Relaxed point defects in Bi3Te2S (P-3m1)

Each is one defect in a periodic cell, named by the atoms that it adds and removes. Nearby atoms may have rearranged, and its site needn't be the most stable one. Unless it was free, the lattice is the bulk crystal's, which may come from another functional.

One S vacancy (Bi42S13Te28), relaxed in r2SCAN+rVV10:
83
Lattice="8.6349 7.478 0 10.7936 -3.739 0 -4.3175 0 -24.0447" pbc="T T T"
S 2.161 -1.233 -22.769
S -0.011 2.522 -22.769
S 4.289 2.472 -22.768
S 8.641 2.481 -22.77
S 12.978 2.48 -22.767
S 6.46 6.227 -22.771
Bi -0.033 0.012 -21.564
Bi 4.317 -0.013 -21.587
Bi 8.617 0.003 -21.588
Bi 2.154 3.738 -21.551
Bi 6.478 3.704 -21.564
Bi 15.121 3.738 -21.583
Bi 10.816 3.759 -21.562
Te 4.344 -2.483 -19.5
Te 8.612 -2.474 -19.5
Te 2.167 1.23 -19.488
Te 6.467 1.216 -19.499
Te 10.771 1.245 -19.488
Te 4.325 5 -19.491
Te 8.633 4.984 -19.495
Bi 2.173 -1.257 -17.429
Bi 6.475 -1.248 -17.386
Bi 0.023 2.462 -17.445
Bi 4.328 2.526 -17.444
Bi 8.617 2.484 -17.427
Bi 12.911 2.485 -17.448
Bi 6.476 6.25 -17.427
Te 0.025 -0.016 -15.656
Te 4.308 -0.003 -15.655
Te 8.637 0.006 -15.653
Te 2.157 3.739 -15.671
Te 10.769 3.724 -15.657
Te 15.116 3.731 -15.652
Te 6.476 3.768 -15.656
Bi 8.638 -2.493 -12.896
Bi 10.801 1.247 -12.879
Bi 2.158 1.257 -12.883
Bi 6.474 1.253 -12.894
Bi 4.31 4.981 -12.871
Bi 8.633 4.989 -12.874
Bi 12.951 4.983 -12.891
Bi 2.165 -1.239 -11.184
Bi 6.479 -1.244 -11.195
Bi 10.791 -1.247 -11.178
Bi 4.321 2.489 -11.174
Bi 8.634 2.489 -11.184
Bi 12.95 2.498 -11.171
Bi 6.472 6.238 -11.179
Te -0.003 -0.001 -8.392
Te 4.322 0.001 -8.392
Te 8.635 0.004 -8.397
Te 12.954 -0.001 -8.394
Te 6.476 3.743 -8.388
Te 10.792 3.748 -8.392
Te 15.109 3.741 -8.393
Bi 8.635 -2.492 -6.632
Bi 2.164 1.249 -6.628
Bi 6.476 1.25 -6.615
Bi 10.793 1.25 -6.63
Bi 15.113 1.25 -6.614
Bi 8.634 4.983 -6.613
Bi 12.953 4.988 -6.616
Te 6.462 -1.238 -4.551
Te 10.797 -1.243 -4.564
Te 4.317 2.486 -4.565
Te 8.644 2.497 -4.562
Te 12.965 2.504 -4.55
Te 6.471 6.241 -4.564
Te 10.799 6.218 -4.549
Bi 0.005 0.018 -2.466
Bi 4.329 0.002 -2.47
Bi 8.649 -0.009 -2.466
Bi 12.937 -0.005 -2.466
Bi 6.479 3.74 -2.48
Bi 10.789 3.749 -2.467
Bi 15.112 3.727 -2.469
S 6.475 1.248 -1.253
S 15.117 1.253 -1.253
S 8.639 4.983 -1.253
S 12.957 4.988 -1.251
S 8.687 -2.468 -1.219
S 10.792 1.192 -1.218
S 2.115 1.277 -1.218

One interstitial H atom (Bi42HS14Te28, charge +1), loosely relaxed in r2SCAN+rVV10:
85
Lattice="8.6349 7.478 0 10.7936 -3.739 0 -4.3175 0 -24.0447" pbc="T T T"
H 6.476 -0.095 -23.819
S 2.142 -1.186 -22.762
S 12.97 2.439 -22.774
S -0.006 2.536 -22.779
S 4.304 2.494 -22.791
S 8.671 2.522 -22.787
S 6.47 6.159 -22.768
S 6.484 -0.987 -22.715
Bi 2.123 3.715 -21.556
Bi 6.496 3.697 -21.551
Bi -0.032 0.022 -21.532
Bi 4.206 0.108 -21.472
Bi 8.737 0.124 -21.468
Bi 15.106 3.47 -21.485
Bi 10.811 3.803 -21.537
Te 4.349 -2.483 -19.473
Te 8.62 -2.461 -19.468
Te 4.333 4.971 -19.486
Te 8.648 4.993 -19.482
Te 2.112 1.271 -19.421
Te 6.472 1.263 -19.411
Te 10.848 1.302 -19.431
Bi 2.167 -1.263 -17.416
Bi 6.483 -1.237 -17.39
Bi -0.033 2.52 -17.381
Bi 8.629 2.506 -17.392
Bi 6.492 6.273 -17.388
Bi 4.312 2.455 -17.303
Bi 12.967 2.53 -17.347
Te 0.016 -0.003 -15.632
Te 4.304 -0.046 -15.593
Te 8.621 0.004 -15.609
Te 2.147 3.745 -15.608
Te 10.795 3.726 -15.604
Te 15.139 3.729 -15.595
Te 6.476 3.75 -15.622
Bi 8.641 -2.476 -12.871
Bi 2.164 1.277 -12.867
Bi 6.471 1.275 -12.862
Bi 10.789 1.263 -12.857
Bi 4.312 4.996 -12.851
Bi 8.635 5.005 -12.867
Bi 12.961 4.998 -12.859
Bi 10.791 -1.253 -11.158
Bi 2.158 -1.242 -11.171
Bi 6.485 -1.242 -11.166
Bi 8.628 2.497 -11.157
Bi 12.943 2.488 -11.15
Bi 6.473 6.232 -11.162
Bi 4.313 2.486 -11.144
Te 0.001 0.005 -8.408
Te 4.319 0.006 -8.41
Te 8.637 0.013 -8.414
Te 12.948 0.007 -8.407
Te 15.11 3.749 -8.416
Te 6.472 3.752 -8.411
Te 10.784 3.752 -8.415
Bi 2.16 1.243 -6.657
Bi 12.947 4.966 -6.651
Bi 8.637 -2.504 -6.642
Bi 6.486 1.234 -6.646
Bi 10.791 1.237 -6.633
Bi 15.11 1.241 -6.634
Bi 8.63 4.969 -6.638
Te 6.448 -1.269 -4.586
Te 10.789 -1.263 -4.589
Te 4.323 2.471 -4.594
Te 8.633 2.48 -4.579
Te 12.946 2.483 -4.574
Te 6.463 6.222 -4.577
Te 10.78 6.219 -4.571
Bi 8.601 -0.053 -2.527
Bi 0.005 -0.011 -2.49
Bi 4.324 -0.013 -2.488
Bi 12.999 -0.05 -2.527
Bi 6.489 3.715 -2.497
Bi 15.12 3.709 -2.489
Bi 10.802 3.81 -2.52
S 6.465 1.218 -1.265
S 10.789 1.187 -1.338
S 15.115 1.218 -1.269
S 8.631 4.977 -1.267
S 12.95 4.982 -1.26
S 8.636 -2.51 -1.247
S 2.143 1.233 -1.245

One interstitial H atom (Bi42HS14Te28, charge -1), loosely relaxed in r2SCAN+rVV10:
85
Lattice="8.6349 7.478 0 10.7936 -3.739 0 -4.3175 0 -24.0447" pbc="T T T"
H 15.115 3.738 -24.006
S 6.474 -1.062 -22.815
S 12.796 2.423 -22.812
S 8.639 2.51 -22.775
S 6.634 6.147 -22.82
S 2.143 -1.207 -22.745
S 0.021 2.52 -22.745
S 4.313 2.484 -22.745
Bi 15.102 3.743 -22.063
Bi 0.004 0.012 -21.513
Bi 4.301 0.033 -21.518
Bi 8.636 0.033 -21.531
Bi 2.136 3.743 -21.516
Bi 6.476 3.729 -21.531
Bi 10.76 3.76 -21.525
Te 4.37 -2.521 -19.504
Te 8.595 -2.502 -19.494
Te 4.33 5.045 -19.494
Te 6.495 1.248 -19.441
Te 2.159 1.256 -19.428
Te 10.795 1.266 -19.442
Te 8.626 4.988 -19.447
Bi 2.213 -1.269 -17.448
Bi 6.468 -1.251 -17.422
Bi -0.045 2.46 -17.433
Bi 8.632 2.498 -17.366
Bi 12.964 2.498 -17.419
Bi 4.311 2.556 -17.438
Bi 6.469 6.251 -17.409
Te 0.012 -0.028 -15.636
Te 4.319 -0.009 -15.641
Te 8.623 -0.03 -15.614
Te 2.141 3.719 -15.638
Te 6.468 3.74 -15.61
Te 10.806 3.717 -15.618
Te 15.109 3.722 -15.617
Bi 8.637 -2.487 -12.885
Bi 2.167 1.253 -12.88
Bi 6.478 1.257 -12.875
Bi 10.801 1.258 -12.882
Bi 4.323 4.997 -12.869
Bi 8.64 4.996 -12.875
Bi 12.952 4.995 -12.883
Bi 2.161 -1.257 -11.157
Bi 6.475 -1.26 -11.167
Bi 10.79 -1.26 -11.174
Bi 4.314 2.48 -11.16
Bi 8.637 2.479 -11.167
Bi 12.947 2.483 -11.162
Bi 6.477 6.222 -11.156
Te 0.01 0.015 -8.425
Te 4.307 0.021 -8.423
Te 8.649 -0.007 -8.431
Te 12.98 0.013 -8.395
Te 10.802 3.74 -8.396
Te 6.498 3.766 -8.428
Te 15.097 3.769 -8.394
Bi 6.485 1.238 -6.681
Bi 8.65 -2.516 -6.636
Bi 2.154 1.239 -6.625
Bi 10.805 1.183 -6.615
Bi 15.165 1.274 -6.618
Bi 8.652 4.987 -6.625
Bi 12.906 5.007 -6.602
Te 6.493 -1.253 -4.604
Te 10.787 -1.293 -4.562
Te 4.323 2.472 -4.605
Te 8.624 2.49 -4.607
Te 12.959 2.481 -4.625
Te 6.515 6.229 -4.562
Te 10.763 6.249 -4.559
Bi 4.36 -0.022 -2.524
Bi 8.643 0.008 -2.517
Bi 12.984 -0.007 -2.533
Bi 6.485 3.703 -2.517
Bi 10.818 3.706 -2.533
Bi 15.117 3.725 -2.537
Bi 0.016 -0.007 -1.994
S 6.48 1.227 -1.271
S 15.096 1.217 -1.302
S 10.803 1.255 -1.304
S 12.978 4.943 -1.304
S 8.48 -2.408 -1.232
S 2.328 1.316 -1.24
S 8.643 4.793 -1.237

One interstitial H atom (Bi42HS14Te28, charge -3), loosely relaxed in r2SCAN+rVV10:
85
Lattice="8.6349 7.478 0 10.7936 -3.739 0 -4.3175 0 -24.0447" pbc="T T T"
H -4.309 0.004 -24.028
S 6.462 -1.08 -22.792
S 12.786 2.416 -22.792
S 6.645 6.14 -22.792
S 2.156 -1.215 -22.711
S 0.028 2.502 -22.713
S 4.311 2.472 -22.724
S 8.643 2.501 -22.741
Bi 15.099 3.728 -22.054
Bi 0.026 -0.006 -21.491
Bi 4.315 0.027 -21.491
Bi 8.643 0.016 -21.517
Bi 2.143 3.731 -21.495
Bi 6.486 3.735 -21.525
Bi 10.777 3.739 -21.5
Te 4.359 -2.519 -19.46
Te 8.596 -2.511 -19.462
Te 4.325 5.04 -19.482
Te 6.504 1.242 -19.416
Te 10.793 1.248 -19.426
Te 2.165 1.258 -19.401
Te 8.626 4.975 -19.413
Bi 2.224 -1.274 -17.446
Bi 6.473 -1.238 -17.413
Bi -0.061 2.459 -17.432
Bi 8.629 2.51 -17.362
Bi 12.975 2.487 -17.411
Bi 4.316 2.563 -17.42
Bi 6.467 6.262 -17.414
Te 0.006 -0.039 -15.63
Te 4.33 -0.015 -15.63
Te 8.635 -0.033 -15.599
Te 2.151 3.711 -15.621
Te 6.499 3.741 -15.594
Te 10.82 3.712 -15.609
Te 15.115 3.719 -15.609
Bi 8.637 -2.488 -12.887
Bi 2.162 1.246 -12.878
Bi 6.473 1.261 -12.875
Bi 10.799 1.253 -12.879
Bi 4.317 5.001 -12.867
Bi 8.637 4.997 -12.87
Bi 12.946 5 -12.886
Bi 2.167 -1.261 -11.157
Bi 6.476 -1.26 -11.172
Bi 10.797 -1.265 -11.176
Bi 4.314 2.484 -11.164
Bi 8.641 2.476 -11.167
Bi 12.952 2.491 -11.165
Bi 6.477 6.223 -11.155
Te 0.002 0.018 -8.434
Te 4.296 0.031 -8.437
Te 8.619 -0.003 -8.445
Te 12.964 0.021 -8.419
Te 10.787 3.741 -8.406
Te 6.488 3.766 -8.446
Te 15.117 3.774 -8.418
Bi 6.488 1.228 -6.683
Bi 8.649 -2.526 -6.632
Bi 2.144 1.246 -6.634
Bi 10.8 1.176 -6.629
Bi 15.181 1.275 -6.618
Bi 8.646 4.976 -6.63
Bi 12.897 5.013 -6.603
Te 10.791 -1.289 -4.576
Te 6.493 -1.238 -4.631
Te 4.326 2.489 -4.622
Te 8.615 2.493 -4.632
Te 12.95 2.477 -4.648
Te 6.517 6.244 -4.588
Te 10.763 6.256 -4.592
Bi 12.977 0.002 -2.55
Bi 10.805 3.71 -2.558
Bi 15.094 3.741 -2.556
Bi 4.343 0 -2.547
Bi 8.636 0.006 -2.522
Bi 6.478 3.719 -2.532
Bi 0.018 0.008 -1.996
S 8.471 -2.401 -1.262
S 6.476 1.235 -1.304
S 15.091 1.233 -1.334
S 2.335 1.322 -1.255
S 10.807 1.267 -1.322
S 8.656 4.812 -1.26
S 12.964 4.95 -1.339

One interstitial H atom (Bi42HS14Te28, charge -2, atomic moments summing to 0.7 μB), loosely relaxed in r2SCAN+rVV10:
85
Lattice="8.6349 7.478 0 10.7936 -3.739 0 -4.3175 0 -24.0447" pbc="T T T"
H -4.312 0.002 -24.023
S 6.468 -1.07 -22.805
S 12.785 2.423 -22.803
S 8.638 2.504 -22.764
S 6.642 6.144 -22.806
S 2.146 -1.211 -22.73
S 0.023 2.512 -22.734
S 4.31 2.477 -22.738
Bi 15.101 3.736 -22.067
Bi 0.01 0.005 -21.504
Bi 4.305 0.028 -21.506
Bi 8.637 0.025 -21.524
Bi 2.137 3.743 -21.509
Bi 6.476 3.73 -21.531
Bi 10.762 3.75 -21.514
Te 4.361 -2.523 -19.485
Te 8.597 -2.506 -19.478
Te 4.327 5.042 -19.491
Te 6.498 1.246 -19.434
Te 2.162 1.262 -19.418
Te 10.794 1.259 -19.436
Te 8.617 4.984 -19.432
Bi 2.219 -1.27 -17.457
Bi 6.466 -1.245 -17.425
Bi -0.058 2.46 -17.439
Bi 8.629 2.504 -17.37
Bi 12.97 2.493 -17.42
Bi 4.311 2.562 -17.433
Bi 6.464 6.257 -17.414
Te 0.003 -0.034 -15.642
Te 4.323 -0.011 -15.643
Te 8.623 -0.03 -15.614
Te 2.145 3.717 -15.637
Te 6.485 3.741 -15.61
Te 10.814 3.716 -15.624
Te 15.108 3.722 -15.619
Bi 8.638 -2.487 -12.887
Bi 2.165 1.25 -12.881
Bi 6.475 1.257 -12.876
Bi 10.8 1.255 -12.885
Bi 4.321 4.997 -12.871
Bi 8.639 4.997 -12.878
Bi 12.95 4.998 -12.887
Bi 2.164 -1.26 -11.155
Bi 6.477 -1.262 -11.166
Bi 10.796 -1.261 -11.173
Bi 4.314 2.481 -11.159
Bi 8.64 2.479 -11.168
Bi 12.95 2.486 -11.163
Bi 6.478 6.223 -11.155
Te 0.012 0.017 -8.424
Te 4.304 0.023 -8.421
Te 8.636 -0.006 -8.432
Te 12.962 0.015 -8.407
Te 10.799 3.74 -8.39
Te 6.496 3.766 -8.43
Te 15.102 3.777 -8.394
Bi 6.488 1.232 -6.676
Bi 8.652 -2.523 -6.631
Bi 2.151 1.244 -6.626
Bi 10.805 1.179 -6.616
Bi 15.176 1.275 -6.611
Bi 8.652 4.982 -6.623
Bi 12.902 5.008 -6.595
Te 6.5 -1.25 -4.615
Te 10.791 -1.292 -4.564
Te 4.324 2.479 -4.609
Te 8.622 2.491 -4.615
Te 12.955 2.477 -4.632
Te 6.522 6.239 -4.57
Te 10.77 6.252 -4.575
Bi 4.357 -0.014 -2.531
Bi 8.642 0.008 -2.515
Bi 12.983 -0.006 -2.536
Bi 6.483 3.71 -2.522
Bi 10.814 3.708 -2.542
Bi 15.109 3.73 -2.542
Bi 0.019 -0.001 -1.997
S 6.48 1.232 -1.28
S 15.095 1.222 -1.311
S 10.807 1.261 -1.307
S 12.974 4.946 -1.315
S 8.474 -2.405 -1.245
S 2.335 1.315 -1.247
S 8.651 4.803 -1.246

One interstitial Mg atom (Bi42MgS14Te28, charge +2), loosely relaxed in r2SCAN+rVV10:
85
Lattice="8.6349 7.478 0 10.7936 -3.739 0 -4.3175 0 -24.0447" pbc="T T T"
Mg -2.157 1.289 -23.603
S 6.678 -1.31 -22.676
S 2.087 -1.193 -22.683
S -0.186 2.403 -22.668
S 8.644 2.448 -22.682
S 4.317 2.521 -22.726
S 13.01 2.581 -22.686
S 6.462 6.485 -22.657
Bi 4.126 0.091 -21.458
Bi 6.51 3.588 -21.46
Bi 10.781 3.772 -21.469
Bi 2.294 3.907 -21.464
Bi -0.001 0.003 -21.302
Bi 8.65 0.052 -21.297
Bi 15.068 3.79 -21.3
Te 4.264 -2.426 -19.355
Te 2.217 1.297 -19.412
Te 6.422 1.302 -19.407
Te 10.863 1.276 -19.37
Te 4.323 4.945 -19.425
Te 8.611 4.951 -19.367
Te 8.633 -2.483 -19.265
Bi 6.459 -1.257 -17.257
Bi 2.141 -1.219 -17.304
Bi -0.034 2.545 -17.257
Bi 8.638 2.506 -17.314
Bi 12.96 2.525 -17.301
Bi 4.314 2.521 -17.222
Bi 6.508 6.27 -17.245
Te 10.792 3.739 -15.554
Te -0.008 0.009 -15.505
Te 4.285 -0.007 -15.507
Te 8.618 -0.001 -15.518
Te 6.506 3.711 -15.498
Te 15.118 3.739 -15.5
Te 2.152 3.759 -15.501
Bi 8.631 -2.473 -12.858
Bi 2.15 1.255 -12.861
Bi 10.793 1.261 -12.853
Bi 4.325 4.998 -12.866
Bi 8.643 4.989 -12.862
Bi 12.961 4.998 -12.862
Bi 6.475 1.245 -12.848
Bi 2.163 -1.261 -11.152
Bi 4.309 2.488 -11.154
Bi 12.954 2.486 -11.153
Bi 6.471 -1.265 -11.133
Bi 10.787 -1.252 -11.143
Bi 8.631 2.485 -11.147
Bi 6.484 6.223 -11.15
Te 0.041 -0.021 -8.496
Te 4.317 0.033 -8.495
Te 8.641 -0.008 -8.481
Te 12.91 -0.016 -8.493
Te 6.478 3.734 -8.487
Te 10.794 3.743 -8.485
Te 15.108 3.743 -8.516
Bi 8.676 -2.542 -6.756
Bi 15.077 1.201 -6.764
Bi 2.166 1.224 -6.667
Bi 6.484 1.237 -6.69
Bi 10.775 1.217 -6.686
Bi 8.656 4.951 -6.688
Bi 12.95 5.003 -6.748
Te 6.548 -1.311 -4.663
Te 10.763 -1.263 -4.666
Te 4.341 2.487 -4.664
Te 12.936 2.546 -4.655
Te 6.407 6.154 -4.651
Te 10.789 6.182 -4.671
Te 8.627 2.473 -4.597
Bi 4.5 -0.127 -2.672
Bi 12.963 0.147 -2.682
Bi 8.471 7.348 -2.667
Bi 8.689 -0.03 -2.531
Bi 6.476 3.668 -2.522
Bi 10.79 3.739 -2.526
Bi 15.122 3.693 -2.497
S 2.159 1.204 -1.868
S 8.632 -2.548 -1.291
S 6.495 1.174 -1.3
S 10.814 1.243 -1.311
S 15.091 1.219 -1.295
S 8.599 4.956 -1.301
S 12.972 4.962 -1.296

One interstitial Mg atom (Bi42MgS14Te28), loosely relaxed in r2SCAN+rVV10:
85
Lattice="8.6349 7.478 0 10.7936 -3.739 0 -4.3175 0 -24.0447" pbc="T T T"
Bi 15.107 3.729 -23.135
S 6.465 -0.966 -22.852
S 6.749 6.093 -22.883
S 12.673 2.357 -22.844
S 8.628 2.513 -22.751
S 2.162 -1.21 -22.717
S -0.014 2.498 -22.723
S 4.302 2.504 -22.714
Bi 0.036 -0.004 -21.5
Bi 8.6 0.044 -21.514
Bi 4.289 0.079 -21.496
Bi 2.083 3.721 -21.5
Bi 6.495 3.75 -21.515
Bi 10.75 3.736 -21.5
Mg 15.093 3.757 -20.292
Te 4.23 -2.439 -19.362
Te 8.696 -2.431 -19.377
Te 6.473 1.253 -19.381
Te 10.796 1.258 -19.386
Te 4.316 4.91 -19.373
Te 8.612 5.004 -19.384
Te 2.153 1.259 -19.348
Bi 8.619 2.505 -17.357
Bi 2.102 -1.223 -17.263
Bi 6.476 -1.211 -17.298
Bi 4.304 2.46 -17.27
Bi 12.909 2.497 -17.292
Bi 6.477 6.218 -17.282
Bi 0.018 2.522 -17.249
Te 15.095 3.729 -15.553
Te -0.035 0.002 -15.495
Te 4.295 -0.041 -15.512
Te 8.625 0.013 -15.53
Te 2.167 3.733 -15.504
Te 6.477 3.719 -15.532
Te 10.763 3.719 -15.532
Bi 8.62 -2.476 -12.806
Bi 2.162 1.256 -12.811
Bi 6.471 1.262 -12.811
Bi 10.793 1.255 -12.825
Bi 4.332 5.009 -12.814
Bi 8.638 4.999 -12.797
Bi 12.946 4.989 -12.812
Bi 2.163 -1.256 -11.097
Bi 10.787 -1.252 -11.115
Bi 6.456 -1.25 -11.105
Bi 4.312 2.499 -11.11
Bi 8.635 2.477 -11.111
Bi 12.947 2.473 -11.113
Bi 6.475 6.233 -11.095
Te 0.011 0.015 -8.422
Te 4.314 0.033 -8.408
Te 8.646 -0.023 -8.418
Te 12.987 0.011 -8.382
Te 10.81 3.738 -8.383
Te 6.511 3.758 -8.412
Te 15.098 3.771 -8.38
Bi 6.497 1.235 -6.655
Bi 8.668 -2.526 -6.614
Bi 2.151 1.23 -6.602
Bi 10.806 1.206 -6.631
Bi 15.159 1.25 -6.63
Bi 8.659 4.994 -6.606
Bi 12.938 5.006 -6.611
Te 6.503 -1.255 -4.597
Te 10.773 -1.289 -4.56
Te 4.33 2.466 -4.6
Te 8.633 2.491 -4.602
Te 12.965 2.478 -4.634
Te 6.529 6.212 -4.564
Te 10.768 6.253 -4.556
Bi 4.384 -0.035 -2.515
Bi 8.651 0.016 -2.504
Bi 13 -0.005 -2.538
Bi 6.485 3.688 -2.499
Bi 10.83 3.684 -2.525
Bi 15.112 3.714 -2.537
Bi 0.022 -0.012 -2.264
S 8.517 -2.425 -1.275
S 15.075 1.19 -1.292
S 2.302 1.292 -1.293
S 10.81 1.277 -1.294
S 8.647 4.823 -1.264
S 13.016 4.918 -1.298
S 6.479 1.223 -1.24

One interstitial Zn atom (Bi42S14Te28Zn, charge +2), loosely relaxed in r2SCAN+rVV10:
85
Lattice="8.6349 7.478 0 10.7936 -3.739 0 -4.3175 0 -24.0447" pbc="T T T"
Zn -2.182 1.273 -23.618
S 6.706 -1.354 -22.761
S 2.045 -1.205 -22.716
S -0.257 2.36 -22.741
S 8.616 2.421 -22.716
S 4.284 2.503 -22.75
S 12.98 2.572 -22.716
S 6.438 6.523 -22.736
Bi 4.076 0.071 -21.49
Bi 6.477 3.556 -21.492
Bi 10.743 3.752 -21.497
Bi 2.26 3.9 -21.494
Bi -0.054 -0.005 -21.352
Bi 8.621 0.014 -21.353
Bi 15.053 3.784 -21.361
Te 2.178 1.285 -19.451
Te 6.396 1.272 -19.451
Te 4.295 4.938 -19.475
Te 4.249 -2.449 -19.396
Te 10.823 1.255 -19.412
Te 8.574 4.943 -19.403
Te 8.597 -2.502 -19.3
Bi 2.111 -1.239 -17.351
Bi 8.604 2.492 -17.351
Bi 6.428 -1.277 -17.289
Bi -0.074 2.53 -17.295
Bi 4.281 2.505 -17.269
Bi 12.921 2.503 -17.347
Bi 6.471 6.256 -17.28
Te 8.586 -0.015 -15.552
Te 10.77 3.728 -15.586
Te -0.038 -0.004 -15.545
Te 4.257 -0.02 -15.55
Te 2.119 3.745 -15.547
Te 6.473 3.694 -15.54
Te 15.075 3.724 -15.539
Bi 8.616 -2.479 -12.875
Bi 6.46 1.233 -12.864
Bi 2.139 1.254 -12.871
Bi 10.784 1.252 -12.872
Bi 4.31 4.99 -12.882
Bi 8.625 4.982 -12.879
Bi 12.948 4.995 -12.88
Bi 2.147 -1.266 -11.166
Bi 6.457 -1.274 -11.152
Bi 10.772 -1.258 -11.157
Bi 4.296 2.475 -11.171
Bi 8.616 2.478 -11.165
Bi 12.94 2.479 -11.166
Bi 6.472 6.217 -11.163
Te 0.044 -0.013 -8.491
Te 4.317 0.027 -8.487
Te 8.642 -0.005 -8.475
Te 12.918 -0.014 -8.483
Te 6.48 3.734 -8.48
Te 10.799 3.742 -8.474
Te 15.114 3.742 -8.497
Bi 8.682 -2.537 -6.742
Bi 2.174 1.227 -6.663
Bi 6.483 1.237 -6.683
Bi 10.785 1.218 -6.68
Bi 15.084 1.199 -6.749
Bi 8.661 4.955 -6.683
Bi 12.954 5.001 -6.735
Te 6.541 -1.309 -4.657
Te 10.775 -1.264 -4.655
Te 10.792 6.193 -4.656
Te 4.332 2.484 -4.648
Te 8.631 2.473 -4.6
Te 12.941 2.537 -4.648
Te 6.416 6.157 -4.642
Bi 12.974 0.139 -2.652
Bi 4.501 -0.119 -2.647
Bi 8.485 7.356 -2.645
Bi 8.695 -0.028 -2.533
Bi 6.482 3.668 -2.525
Bi 10.801 3.737 -2.528
Bi 15.129 3.697 -2.502
S 2.16 1.205 -1.78
S 8.628 -2.544 -1.288
S 6.504 1.178 -1.297
S 10.809 1.245 -1.308
S 15.103 1.223 -1.292
S 8.6 4.949 -1.304
S 12.975 4.955 -1.295

One interstitial Zn atom (Bi42S14Te28Zn), loosely relaxed in r2SCAN+rVV10:
85
Lattice="8.6349 7.478 0 10.7936 -3.739 0 -4.3175 0 -24.0447" pbc="T T T"
Bi 15.103 3.738 -22.966
S 6.465 -0.955 -22.875
S 12.673 2.354 -22.866
S 6.746 6.1 -22.893
S 8.633 2.516 -22.76
S 2.173 -1.215 -22.739
S -0.022 2.5 -22.744
S 4.304 2.519 -22.736
Bi 0.023 -0.004 -21.519
Bi 8.591 0.033 -21.532
Bi 4.299 0.068 -21.515
Bi 2.091 3.738 -21.518
Bi 10.77 3.729 -21.515
Bi 6.489 3.767 -21.527
Zn 15.101 3.765 -20.301
Te 4.302 -2.469 -19.42
Te 8.64 -2.469 -19.434
Te 2.155 1.256 -19.374
Te 6.474 1.26 -19.393
Te 10.788 1.253 -19.396
Te 4.312 4.989 -19.426
Te 8.626 4.999 -19.398
Bi 8.621 2.505 -17.381
Bi 2.146 -1.234 -17.326
Bi 6.477 -1.224 -17.339
Bi -0.005 2.499 -17.307
Bi 4.306 2.493 -17.341
Bi 12.917 2.514 -17.342
Bi 6.47 6.231 -17.336
Te -0.007 -0.027 -15.559
Te 4.314 -0.016 -15.57
Te 8.615 0.001 -15.564
Te 2.145 3.739 -15.564
Te 6.474 3.739 -15.57
Te 10.773 3.718 -15.563
Te 15.097 3.726 -15.571
Bi 8.627 -2.481 -12.818
Bi 2.158 1.26 -12.808
Bi 6.476 1.265 -12.81
Bi 10.788 1.261 -12.816
Bi 4.328 5.005 -12.817
Bi 8.639 4.992 -12.8
Bi 12.948 4.995 -12.83
Bi 2.164 -1.253 -11.106
Bi 6.462 -1.252 -11.118
Bi 10.786 -1.256 -11.113
Bi 4.309 2.489 -11.113
Bi 8.631 2.481 -11.104
Bi 12.947 2.486 -11.119
Bi 6.475 6.228 -11.102
Te 0.014 0.014 -8.383
Te 4.318 0.021 -8.376
Te 8.647 -0.012 -8.379
Te 12.972 0.011 -8.369
Te 6.503 3.75 -8.38
Te 10.809 3.751 -8.372
Te 15.109 3.752 -8.371
Bi 8.656 -2.524 -6.589
Bi 2.163 1.23 -6.581
Bi 6.491 1.229 -6.614
Bi 10.803 1.218 -6.601
Bi 15.143 1.24 -6.599
Bi 8.653 4.983 -6.581
Bi 12.948 4.991 -6.588
Te 4.327 2.465 -4.555
Te 8.635 2.494 -4.554
Te 12.964 2.482 -4.57
Te 6.495 -1.263 -4.549
Te 10.771 -1.291 -4.535
Te 6.524 6.209 -4.53
Te 10.775 6.252 -4.532
Bi 4.382 -0.049 -2.475
Bi 8.646 0.019 -2.465
Bi 12.976 -0.014 -2.503
Bi 6.472 3.688 -2.46
Bi 10.83 3.699 -2.489
Bi 15.119 3.698 -2.497
Bi 0.023 -0.016 -2.329
S 15.061 1.179 -1.272
S 2.259 1.262 -1.26
S 10.805 1.287 -1.273
S 13.022 4.918 -1.272
S 8.563 -2.45 -1.245
S 6.476 1.221 -1.212
S 8.644 4.878 -1.232
